Relaxed point defects in Lu4Zr3O12 (P-1)

Each is one defect in a periodic cell, named by the atoms that it adds and removes. Nearby atoms may have rearranged, and its site needn't be the most stable one. Unless it was free, the lattice is the bulk crystal's, which may come from another functional.

Zr in place of one O atom (Lu16O47Zr13, charge -5, atomic moments summing to 0.7 μB), loosely relaxed in r2SCAN:
76
Lattice="7.2976 -6.2011 0.0135 7.2701 1.2657 -6.2237 3.2008 11.1422 6.2092" pbc="T T T"
Zr 7.233 1.313 -6.094
Lu 11.561 -3.246 -5.435
O 9.996 -1.656 -5.165
O 7.374 0.327 -4.2
Zr 8.223 -1.627 -4.145
Zr 14.568 -1.593 -3.916
O 12.473 -2.048 -3.844
Lu 11.551 -0.13 -3.592
O 11.266 -4.273 -3.508
O 10.476 1.831 -3.462
O 9.438 -0.486 -2.887
O 8.434 -3.008 -2.649
Lu 8.492 1.5 -2.636
O 13.674 3.258 -2.575
O 8.66 5.567 -2.616
Lu 9.512 -4.946 -2.495
Lu 14.671 1.288 -2.412
O 7.196 3.158 -2.381
Zr 11.579 2.932 -1.996
Zr 5.087 3.247 -1.971
O 12.383 1.066 -1.926
O 11.173 7.124 -1.914
O 5.756 0.807 -1.779
O 15.938 2.82 -1.072
O 9.705 2.928 -1.144
Lu 9.485 -1.373 -0.973
O 3.283 2.767 -0.931
O 7.051 -1.823 -0.822
Lu 8.062 4.499 -0.787
Lu 14.401 4.528 -0.829
O 12.166 4.396 -0.668
O 8.306 0.625 -0.53
O 13.418 6.692 -0.455
O 2.08 0.428 -0.406
O 7.215 6.643 -0.349
Zr 12.524 -0.188 -0.205
Zr 8.355 -3.726 -0.146
O 5.923 4.01 -0.121
Zr 6.372 -0.054 -0.044
Zr 11.46 6.228 -0.022
O 6.274 -4.207 0.155
O 4.376 -0.655 0.436
O 9.537 5.687 0.393
O 10.573 -0.345 0.507
O 15.713 5.714 0.462
O 11.877 1.927 0.556
O 10.801 8.054 0.672
Lu 9.674 1.733 0.807
Lu 3.603 1.471 0.893
Lu 8.58 7.905 0.854
O 5.794 1.646 0.967
O 7.039 9.544 1.059
O 8.197 3.393 1.165
O 11.799 5.295 1.879
O 6.583 -0.883 1.969
Zr 12.507 3.277 1.959
Zr 6.292 3.377 1.973
O 5.461 5.33 1.996
Lu 3.109 4.888 2.413
Lu 9.38 4.902 2.454
Lu 8.305 11.122 2.514
O 4.198 3.008 2.616
O 10.434 3.025 2.639
O 9.327 9.184 2.619
O 9.264 0.659 2.692
O 8.24 6.771 2.666
O 5.234 8.095 3.478
O 6.411 10.451 3.485
O 7.525 4.355 3.552
Lu 6.367 6.273 3.745
O 10.376 5.834 4.239
Zr 3.18 7.838 4.181
Zr 9.394 7.773 4.279
O 7.45 7.816 5
Lu 6.047 9.462 5.418
O 3.805 9.279 5.517

Zr in place of one Lu atom (Lu31O96Zr25, charge +1), relaxed in r2SCAN:
152
Lattice="2.0071 2.5286 -12.4536 3.0658 -11.1408 -6.2061 -11.5295 1.2614 -6.233" pbc="T T T"
O -3.433 -6.725 -22.174
O -6.368 -5.382 -21.247
Lu -5.302 -7.285 -21.093
Zr -2.209 -5.74 -20.678
O -1.476 -7.719 -20.593
O -4.098 -5.68 -19.773
Zr -5.617 -4.097 -19.507
O -7.734 -4.277 -19.326
O -1.569 -4.283 -19.323
O -8.882 1.915 -19.343
O -5.494 -8.089 -19.04
O 0.77 -8.105 -19.024
O -6.485 -1.978 -19.049
Zr -1.199 -8.612 -18.661
O -4.207 -2.996 -18.385
O -1.858 -6.73 -18.018
Lu -4.081 -6.91 -17.831
Lu 2.187 -6.917 -17.813
Lu -5.123 -0.685 -17.832
O -5.653 -5.182 -17.634
O -6.668 0.961 -17.57
O 0.632 -5.247 -17.549
Zr -1.215 -5.269 -16.651
O -8.23 -3.302 -16.739
O -1.978 -3.292 -16.739
O -9.25 2.907 -16.743
Zr -7.487 -5.275 -16.645
Zr -8.503 0.932 -16.644
Lu -4.389 -3.738 -16.257
Lu 1.866 -3.752 -16.236
Lu -5.427 2.468 -16.248
O -4.44 -7.993 -15.981
O 1.845 -8 -15.955
O -3.313 -5.61 -16.028
O 2.977 -5.61 -15.98
O -5.454 -1.805 -16.001
O 0.815 -1.803 -15.976
O -4.335 0.598 -16.025
O -6.253 -4.304 -15.156
O -7.396 -6.685 -15.108
O -1.135 -6.678 -15.102
O -0.011 -4.283 -15.143
O -8.422 -0.484 -15.105
O -2.162 -0.474 -15.101
O -7.297 1.914 -15.147
Lu -6.297 -8.549 -14.858
Lu -0.035 -8.543 -14.863
Lu -7.32 -2.35 -14.876
Lu -1.061 -2.338 -14.871
Zr -3.228 -7.013 -14.468
Zr -4.25 -0.81 -14.477
Zr 2.019 -0.81 -14.477
O -2.482 -8.986 -14.371
O 3.802 -8.99 -14.377
Zr 3.044 -7.033 -14.446
O -3.507 -2.787 -14.384
O 2.782 -2.791 -14.373
O -6.09 -0.855 -13.567
O 0.182 -0.846 -13.558
O -5.064 -7.055 -13.543
O 1.22 -7.027 -13.539
Lu -6.61 -5.375 -13.284
Lu -0.361 -5.372 -13.288
Lu -7.641 0.825 -13.293
Lu -1.381 0.831 -13.291
O -8.849 -5.559 -13.111
O -2.596 -5.544 -13.118
O -9.881 0.66 -13.129
O -3.624 0.662 -13.124
O -6.5 -9.372 -12.8
O -0.236 -9.368 -12.811
O -7.522 -3.18 -12.827
O -1.258 -3.173 -12.815
Zr -9.49 -3.682 -12.451
Zr 2.005 2.521 -12.451
Zr -2.204 -9.875 -12.432
Zr -3.232 -3.674 -12.447
Zr 3.03 -3.661 -12.433
O -5.197 -4.185 -12.071
O 1.081 -4.193 -12.091
O -6.237 2.032 -12.086
O 0.034 2.025 -12.079
O -2.844 -8.009 -11.761
O 3.424 -7.989 -11.795
O -3.876 -1.804 -11.782
O 2.409 -1.813 -11.772
Lu -5.081 -8.181 -11.59
Lu 1.179 -8.181 -11.6
Lu -6.115 -1.98 -11.61
Lu 0.152 -1.971 -11.61
O -6.636 -6.488 -11.305
O -0.376 -6.501 -11.333
O -7.669 -0.301 -11.344
O -1.406 -0.303 -11.341
O -9.186 -4.582 -10.503
O -2.964 -4.567 -10.505
O -10.255 1.641 -10.524
O -3.993 1.642 -10.518
Zr -8.475 -6.551 -10.41
Zr -2.209 -6.542 -10.409
Zr -9.505 -0.336 -10.426
Zr -3.245 -0.336 -10.424
Lu -5.378 -5.004 -10.015
Lu 0.861 -5.008 -10.021
Lu -6.436 1.198 -10.032
Lu -0.17 1.189 -10.028
O -4.298 -6.874 -9.777
O 1.968 -6.869 -9.797
O -6.468 -3.079 -9.756
O -0.193 -3.063 -9.76
O -5.339 -0.672 -9.798
O 0.939 -0.672 -9.802
O 0.832 -9.261 -9.745
O -2.136 -7.946 -8.854
O -0.999 -5.555 -8.903
O -9.427 -1.746 -8.876
O -3.164 -1.741 -8.874
O -8.3 0.65 -8.92
O -2.037 0.652 -8.919
O -7.243 -5.586 -8.814
Lu -1.032 -9.81 -8.629
Lu -8.327 -3.603 -8.644
Lu -2.058 -3.605 -8.643
Zr -5.255 -2.071 -8.252
Zr 2.041 -8.275 -8.244
O -4.501 -4.044 -8.152
Zr 1.015 -2.078 -8.248
O 2.786 -10.247 -8.133
O 1.758 -4.057 -8.149
O 0.213 -8.318 -7.313
O -7.1 -2.118 -7.336
O -0.821 -2.114 -7.331
Lu -8.65 -0.429 -7.066
Lu -2.383 -0.436 -7.064
Lu -1.339 -6.642 -7.047
O -4.627 -0.616 -6.881
O -2.262 -4.437 -6.584
Zr -4.219 -4.937 -6.226
Zr 1.004 1.261 -6.223
O -0.966 0.763 -5.858
O 0.075 -5.453 -5.832
O -7.24 0.761 -5.849
O 2.429 -9.282 -5.495
O -4.901 -3.096 -5.535
O 1.398 -3.074 -5.546
Lu -0.843 -3.241 -5.376
O -2.41 -1.57 -5.115
O -4.994 0.377 -4.289
Zr -4.246 -1.598 -4.199
Lu -1.173 -0.069 -3.802
O -0.068 -1.932 -3.568
O -3.039 -0.614 -2.693

Lu in place of one Zr atom (Lu33O96Zr23, charge -1), loosely relaxed in r2SCAN:
152
Lattice="2.0071 2.5286 -12.4536 3.0658 -11.1408 -6.2061 -11.5295 1.2614 -6.233" pbc="T T T"
O -3.424 -6.723 -22.207
O -6.416 -5.446 -21.257
Lu -5.297 -7.266 -21.092
Zr -2.215 -5.743 -20.701
O -1.469 -7.721 -20.604
O -4.044 -5.781 -19.778
Lu -5.628 -4.111 -19.537
O -8.883 1.917 -19.355
O -7.873 -4.273 -19.334
O -1.587 -4.276 -19.341
O -5.493 -8.1 -19.04
O 0.774 -8.107 -19.04
O -6.538 -1.895 -19.036
Zr -1.195 -8.608 -18.668
O -4.202 -2.914 -18.305
O -1.835 -6.741 -17.997
Lu -4.081 -6.902 -17.833
Lu 2.18 -6.906 -17.828
Lu -5.115 -0.709 -17.843
O -5.643 -5.238 -17.561
O 0.624 -5.222 -17.57
O -6.67 0.969 -17.575
O -9.251 2.915 -16.756
O -8.227 -3.301 -16.73
O -1.953 -3.291 -16.742
Zr -8.508 0.936 -16.656
Zr -7.478 -5.275 -16.629
Zr -1.201 -5.261 -16.646
Lu -4.407 -3.74 -16.257
Lu 1.894 -3.725 -16.257
Lu -5.435 2.468 -16.265
O -4.423 -7.999 -15.987
O 1.832 -8.011 -15.982
O -3.296 -5.6 -16.025
O 2.906 -5.621 -16.014
O -5.464 -1.792 -15.987
O 0.807 -1.79 -15.99
O -4.332 0.603 -16.031
O -7.294 1.919 -15.153
O -7.391 -6.679 -15.077
O -1.12 -6.677 -15.103
O -6.263 -4.283 -15.137
O 0.007 -4.282 -15.14
O -8.424 -0.472 -15.108
O -2.161 -0.477 -15.111
Lu -6.293 -8.546 -14.865
Lu -0.017 -8.538 -14.855
Lu -7.334 -2.34 -14.872
Lu -1.053 -2.34 -14.878
Zr -3.212 -7.01 -14.48
Zr 3.058 -7.001 -14.485
Zr -4.251 -0.809 -14.485
Zr 2.018 -0.805 -14.478
O -2.467 -8.987 -14.379
O 3.773 -9.01 -14.369
O -3.503 -2.783 -14.392
O 2.741 -2.78 -14.363
O -5.041 -7.054 -13.578
O -6.086 -0.837 -13.566
O 0.177 -0.844 -13.564
O 1.209 -7.052 -13.546
Lu -6.602 -5.372 -13.272
Lu -0.334 -5.373 -13.287
Lu -7.648 0.834 -13.3
Lu -1.38 0.827 -13.297
O -8.843 -5.527 -13.096
O -2.58 -5.538 -13.123
O -9.883 0.67 -13.141
O -3.62 0.662 -13.13
O -6.497 -9.37 -12.806
O -0.23 -9.368 -12.798
O -7.53 -3.153 -12.821
O -1.258 -3.162 -12.825
Zr -3.226 -3.667 -12.452
Zr -2.202 -9.872 -12.44
Zr 4.064 -9.868 -12.444
Zr -9.495 -3.662 -12.42
Zr 3.031 -3.672 -12.438
O 1.061 -4.176 -12.063
O -5.193 -4.144 -12.089
O -6.228 2.025 -12.096
O 0.034 1.996 -12.089
O -2.841 -7.999 -11.776
O -3.866 -1.792 -11.79
O 2.388 -1.799 -11.766
O 3.426 -8.007 -11.75
Lu 1.191 -8.169 -11.586
Lu -5.09 -8.148 -11.604
Lu -6.107 -1.97 -11.617
Lu 0.154 -1.974 -11.608
O -6.53 -6.475 -11.362
O -0.368 -6.5 -11.328
O -7.67 -0.296 -11.35
O -1.408 -0.304 -11.344
Lu -8.488 -6.517 -10.472
O -2.948 -4.555 -10.521
O -9.287 -4.434 -10.495
O -10.24 1.636 -10.535
O -3.985 1.649 -10.525
Zr -2.208 -6.532 -10.415
Zr -9.508 -0.337 -10.431
Zr -3.243 -0.328 -10.427
Lu -5.414 -5.01 -10.027
Lu 0.872 -5.008 -10.007
Lu -6.433 1.199 -10.041
Lu -0.168 1.196 -10.033
O -4.283 -6.859 -9.778
O 1.964 -6.875 -9.753
O -0.201 -3.058 -9.754
O -6.458 -3.044 -9.764
O -5.329 -0.658 -9.807
O 0.932 -0.667 -9.799
O 0.847 -9.264 -9.731
O -2.127 -7.945 -8.872
O -7.225 -5.51 -8.872
O -1.006 -5.544 -8.911
O -9.428 -1.734 -8.878
O -3.165 -1.737 -8.882
O -8.291 0.655 -8.922
O -2.037 0.651 -8.92
Lu -8.323 -3.61 -8.652
Lu -1.022 -9.805 -8.635
Lu -2.071 -3.601 -8.646
Zr -5.257 -2.072 -8.259
O 2.817 -10.278 -8.179
Zr 2.055 -8.299 -8.184
O -4.499 -4.039 -8.159
O 1.761 -4.035 -8.158
Zr 1.012 -2.074 -8.245
O 0.186 -8.296 -7.332
O -7.088 -2.103 -7.335
O -0.833 -2.102 -7.338
Lu -1.356 -6.63 -7.059
Lu -8.653 -0.432 -7.072
Lu -2.384 -0.429 -7.067
O -4.621 -0.601 -6.9
O -2.275 -4.423 -6.591
Zr 3.051 -11.127 -6.217
Zr -4.245 -4.936 -6.229
O 0.055 -5.428 -5.87
O -7.229 0.753 -5.867
O -0.967 0.76 -5.856
O 2.352 -9.269 -5.706
O -4.882 -3.065 -5.555
O 1.377 -3.03 -5.582
Lu -0.853 -3.234 -5.39
O -2.413 -1.563 -5.121
O -4.989 0.383 -4.295
Zr -4.248 -1.596 -4.203
Lu -1.168 -0.067 -3.808
O -0.07 -1.93 -3.579
O -3.035 -0.616 -2.697
